Relaxed structures from a DFT study of the reaction N2H4(g) → N2H3* + H* (dissociative adsorption; N2H3 goes to the Ga adatom and H to the N rest atom) at an adatom and the nearest rest atom (bare Ga and bare N) on clean GaN(000-1)-2×2 with Ga adatoms

They can include metastable forms and reference structures, such as a clean host or a free molecule. Learned potentials proposed many of the starting structures, and made any amorphous part.

A slab (Ga51H22N53), relaxed in r2SCAN+rVV10 with the first 45 atoms held:
126
Lattice="11.0051 0 0 -5.5026 9.5307 0 0 0 27.5" pbc="T T F"
H 0.884 0.057 6
H 2.359 0.795 6
H 7.762 2.325 6
H 6.386 3.234 6
H 7.861 3.972 6
H 2.26 5.502 6
H 0.884 6.411 6
H 2.359 7.149 6
H -3.243 8.679 6
N 1.834 0 6.337
N 7.337 3.177 6.337
N 1.834 6.354 6.337
H 7.337 0 6.707
H -0.917 1.588 6.707
H 4.586 1.588 6.707
H 1.834 3.177 6.707
H -0.917 4.765 6.707
H 4.585 4.765 6.707
H -3.668 6.354 6.707
H -0.917 7.942 6.707
H 4.585 7.942 6.707
Ga 1.834 0 8.277
Ga 7.337 0 8.277
Ga -0.917 1.588 8.277
Ga 4.586 1.588 8.277
Ga 1.834 3.177 8.277
Ga 7.337 3.177 8.277
Ga -0.917 4.765 8.277
Ga 4.585 4.765 8.277
Ga -3.668 6.354 8.277
Ga 1.834 6.354 8.277
Ga -0.917 7.942 8.277
Ga 4.585 7.942 8.277
N 3.668 0 8.915
N 9.171 0 8.915
N 0.917 1.588 8.915
N 6.42 1.588 8.915
N -1.834 3.177 8.915
N 3.668 3.177 8.915
N 0.917 4.765 8.915
N 6.42 4.765 8.915
N -1.834 6.354 8.915
N 3.668 6.354 8.915
N -4.585 7.942 8.915
N 0.917 7.942 8.915
Ga 9.169 0.005 10.854
Ga 0.919 1.586 10.854
Ga 6.427 1.591 10.867
Ga 3.667 3.181 10.854
Ga 9.163 3.171 10.865
Ga 0.925 4.767 10.865
Ga 6.421 4.763 10.855
Ga 3.665 6.348 10.866
Ga -1.839 6.359 10.852
Ga -4.577 7.943 10.867
Ga 0.918 7.94 10.854
Ga -1.839 9.525 10.866
N 1.829 0.009 11.522
N -0.906 1.59 11.516
N 4.587 1.586 11.47
N 1.828 3.165 11.512
N 7.331 3.187 11.527
N -0.919 4.764 11.465
N 4.599 4.766 11.516
N 7.331 6.342 11.522
N 1.829 6.365 11.517
N -0.906 7.941 11.517
N 4.587 7.942 11.47
N 1.828 9.521 11.515
Ga 4.584 1.591 13.395
Ga -0.917 4.765 13.384
Ga 4.585 7.939 13.394
Ga 1.822 0.02 13.474
Ga -0.891 1.589 13.469
Ga 1.825 3.152 13.465
Ga 7.323 3.203 13.482
Ga 4.608 4.765 13.471
Ga 7.323 6.327 13.478
Ga 1.826 6.377 13.468
Ga -0.892 7.941 13.469
Ga 1.822 9.511 13.467
N 3.671 0 14.037
N 6.418 1.589 14.036
N -1.83 3.184 14.044
N 3.671 3.173 14.032
N 0.911 4.765 14.013
N -1.83 6.346 14.045
N 3.672 6.356 14.033
N 6.419 7.94 14.036
N 3.67 9.53 14.032
N 0.916 1.586 14.258
N 6.414 4.766 14.28
N 0.916 7.945 14.256
Ga 0.831 4.763 15.924
Ga 3.735 0.108 15.957
Ga 6.291 1.593 15.955
Ga 3.709 3.086 15.961
Ga -1.767 3.286 15.963
Ga -1.767 6.242 15.963
Ga 3.713 6.444 15.961
Ga 6.293 7.939 15.954
Ga 3.734 9.422 15.952
Ga 0.93 1.607 16.333
Ga 0.933 7.929 16.322
Ga 6.391 4.765 16.37
N 4.58 1.598 16.65
N 4.582 7.935 16.646
N 7.395 0.102 16.714
N 9.972 1.59 16.725
N 7.398 3.079 16.727
N 1.888 3.282 16.715
N -0.886 4.762 16.672
N 1.891 6.252 16.715
N -3.606 6.451 16.727
N -1.03 7.936 16.731
N -3.609 9.429 16.718
N 4.439 4.765 16.759
Ga 8.25 1.582 17.651
Ga 2.725 4.769 17.725
Ga -2.756 7.946 17.653
H -0.08 4.916 18.558
H 0.625 6.28 18.989
N 0.403 5.358 19.369
N 1.707 4.703 19.493
H 1.518 3.719 19.671
H 2.145 5.072 20.333

A slab (Ga51H22N53), relaxed in r2SCAN+rVV10 with the first 45 atoms held:
126
Lattice="11.0051 0 0 -5.5026 9.5307 0 0 0 27.5" pbc="T T F"
H 0.884 0.057 6
H 2.359 0.795 6
H 7.762 2.325 6
H 6.386 3.234 6
H 7.861 3.972 6
H 2.26 5.502 6
H 0.884 6.411 6
H 2.359 7.149 6
H -3.243 8.679 6
N 1.834 0 6.337
N 7.337 3.177 6.337
N 1.834 6.354 6.337
H 7.337 0 6.707
H -0.917 1.588 6.707
H 4.586 1.588 6.707
H 1.834 3.177 6.707
H -0.917 4.765 6.707
H 4.585 4.765 6.707
H -3.668 6.354 6.707
H -0.917 7.942 6.707
H 4.585 7.942 6.707
Ga 1.834 0 8.277
Ga 7.337 0 8.277
Ga -0.917 1.588 8.277
Ga 4.586 1.588 8.277
Ga 1.834 3.177 8.277
Ga 7.337 3.177 8.277
Ga -0.917 4.765 8.277
Ga 4.585 4.765 8.277
Ga -3.668 6.354 8.277
Ga 1.834 6.354 8.277
Ga -0.917 7.942 8.277
Ga 4.585 7.942 8.277
N 3.668 0 8.915
N 9.171 0 8.915
N 0.917 1.588 8.915
N 6.42 1.588 8.915
N -1.834 3.177 8.915
N 3.668 3.177 8.915
N 0.917 4.765 8.915
N 6.42 4.765 8.915
N -1.834 6.354 8.915
N 3.668 6.354 8.915
N -4.585 7.942 8.915
N 0.917 7.942 8.915
Ga 9.168 0.005 10.853
Ga 0.919 1.586 10.853
Ga 6.426 1.591 10.865
Ga 3.666 3.182 10.854
Ga 9.165 3.173 10.865
Ga 0.925 4.768 10.866
Ga 6.421 4.763 10.855
Ga 3.663 6.346 10.865
Ga -1.838 6.359 10.855
Ga -4.576 7.942 10.864
Ga 0.918 7.939 10.854
Ga -1.84 9.525 10.866
N 1.828 0.007 11.523
N -0.904 1.591 11.51
N 4.584 1.587 11.47
N 1.829 3.167 11.515
N 7.331 3.187 11.521
N -0.916 4.765 11.469
N 4.598 4.766 11.523
N 7.33 6.343 11.523
N 1.831 6.363 11.524
N -0.905 7.942 11.517
N 4.588 7.938 11.463
N 1.826 9.52 11.511
Ga 4.588 1.59 13.393
Ga -0.92 4.762 13.393
Ga 4.587 7.94 13.382
Ga 1.821 0.02 13.475
Ga -0.891 1.594 13.462
Ga 1.823 3.155 13.467
Ga 7.326 3.197 13.474
Ga 4.615 4.766 13.478
Ga 7.321 6.329 13.479
Ga 1.823 6.377 13.477
Ga -0.891 7.94 13.47
Ga 1.816 9.509 13.462
N 3.669 0.001 14.035
N 6.415 1.589 14.031
N -1.833 3.181 14.033
N 3.67 3.176 14.036
N 0.914 4.765 14.035
N -1.834 6.351 14.037
N 3.674 6.361 14.047
N 6.411 7.941 14.049
N 3.672 9.525 14.003
N 0.92 1.588 14.257
N 6.422 4.76 14.281
N 0.917 7.941 14.263
Ga 3.716 9.457 15.91
Ga 3.732 0.11 15.953
Ga 6.317 1.582 15.956
Ga 3.733 3.07 15.955
Ga -1.777 3.257 15.961
Ga 0.789 4.765 15.954
Ga -1.772 6.24 15.955
Ga 3.73 6.47 15.966
Ga 6.288 7.945 15.968
Ga 0.894 1.59 16.329
Ga 0.929 7.96 16.346
Ga 6.433 4.739 16.368
N 4.594 1.59 16.648
N 7.403 0.102 16.708
N 9.97 1.581 16.708
N 1.892 3.277 16.719
N -0.923 4.754 16.652
N 4.47 4.771 16.729
N 1.893 6.252 16.721
N -3.615 6.455 16.73
N -1.032 7.941 16.715
N 4.566 7.975 16.676
N -3.612 9.429 16.727
N 7.409 3.048 16.762
Ga -2.739 7.941 17.65
Ga 8.258 1.549 17.709
Ga 2.747 4.763 17.653
H 3.989 8.804 18.523
N 8.937 0.963 19.544
N 3.782 9.085 19.501
H 9.754 1.56 19.676
H 4.655 8.972 20.007
H 8.303 1.102 20.325

A slab (Ga51H22N53), relaxed in r2SCAN+rVV10 with the first 45 atoms held:
126
Lattice="11.0051 0 0 -5.5026 9.5307 0 0 0 27.5" pbc="T T F"
H 0.884 0.057 6
H 2.359 0.795 6
H 7.762 2.325 6
H 6.386 3.234 6
H 7.861 3.972 6
H 2.26 5.502 6
H 0.884 6.411 6
H 2.359 7.149 6
H -3.243 8.679 6
N 1.834 0 6.337
N 7.337 3.177 6.337
N 1.834 6.354 6.337
H 7.337 0 6.707
H -0.917 1.588 6.707
H 4.586 1.588 6.707
H 1.834 3.177 6.707
H -0.917 4.765 6.707
H 4.585 4.765 6.707
H -3.668 6.354 6.707
H -0.917 7.942 6.707
H 4.585 7.942 6.707
Ga 1.834 0 8.277
Ga 7.337 0 8.277
Ga -0.917 1.588 8.277
Ga 4.586 1.588 8.277
Ga 1.834 3.177 8.277
Ga 7.337 3.177 8.277
Ga -0.917 4.765 8.277
Ga 4.585 4.765 8.277
Ga -3.668 6.354 8.277
Ga 1.834 6.354 8.277
Ga -0.917 7.942 8.277
Ga 4.585 7.942 8.277
N 3.668 0 8.915
N 9.171 0 8.915
N 0.917 1.588 8.915
N 6.42 1.588 8.915
N -1.834 3.177 8.915
N 3.668 3.177 8.915
N 0.917 4.765 8.915
N 6.42 4.765 8.915
N -1.834 6.354 8.915
N 3.668 6.354 8.915
N -4.585 7.942 8.915
N 0.917 7.942 8.915
Ga 9.169 0.005 10.854
Ga 0.918 1.585 10.854
Ga 6.428 1.592 10.867
Ga 3.667 3.181 10.854
Ga 9.163 3.171 10.865
Ga 0.925 4.767 10.866
Ga 6.422 4.763 10.856
Ga 3.665 6.348 10.865
Ga -1.84 6.358 10.852
Ga -4.577 7.942 10.868
Ga 0.918 7.94 10.854
Ga -1.839 9.525 10.866
N 1.829 0.009 11.52
N -0.907 1.591 11.517
N 4.587 1.585 11.469
N 1.829 3.165 11.511
N 7.332 3.188 11.531
N -0.919 4.764 11.464
N 4.599 4.766 11.515
N 7.331 6.342 11.525
N 1.83 6.365 11.516
N -0.907 7.94 11.517
N 4.587 7.942 11.47
N 1.828 9.521 11.513
Ga 4.586 1.591 13.393
Ga -0.919 4.765 13.383
Ga 4.585 7.938 13.394
Ga 1.821 0.02 13.472
Ga -0.893 1.591 13.47
Ga 1.826 3.151 13.464
Ga 7.324 3.204 13.487
Ga 4.609 4.765 13.47
Ga 7.324 6.325 13.483
Ga 1.828 6.379 13.466
Ga -0.895 7.938 13.469
Ga 1.822 9.512 13.464
N 3.671 0 14.033
N 6.419 1.59 14.036
N 3.673 3.174 14.029
N 0.91 4.766 14.006
N 3.672 6.356 14.034
N 6.419 7.939 14.036
N 3.67 9.529 14.031
N -1.829 3.186 14.052
N -1.829 6.343 14.053
N 0.914 7.947 14.249
N 0.914 1.585 14.255
N 6.411 4.765 14.287
Ga 0.827 4.767 15.912
Ga 3.734 0.109 15.952
Ga 6.294 1.592 15.954
Ga 3.711 3.084 15.958
Ga -1.762 3.29 15.974
Ga -1.762 6.236 15.976
Ga 3.711 6.444 15.965
Ga 6.293 7.936 15.953
Ga 3.734 9.421 15.95
Ga 0.928 1.603 16.328
Ga 0.928 7.931 16.309
Ga 6.387 4.764 16.38
N 4.582 1.596 16.645
N 4.582 7.934 16.645
N 7.395 0.099 16.712
N 9.971 1.588 16.725
N 7.4 3.079 16.731
N 1.889 3.275 16.692
N -0.872 4.762 16.695
N 1.89 6.26 16.702
N -3.605 6.448 16.732
N -1.032 7.939 16.728
N -3.61 9.429 16.711
N 4.426 4.763 16.771
Ga 8.25 1.577 17.651
Ga 2.693 4.754 17.719
Ga -2.759 7.952 17.65
H 0.501 4.542 18.667
H 1.366 6.776 19.033
N 1.316 4.826 19.242
N 1.141 6.144 19.803
H 1.438 4.161 19.999
H 0.146 6.269 19.971
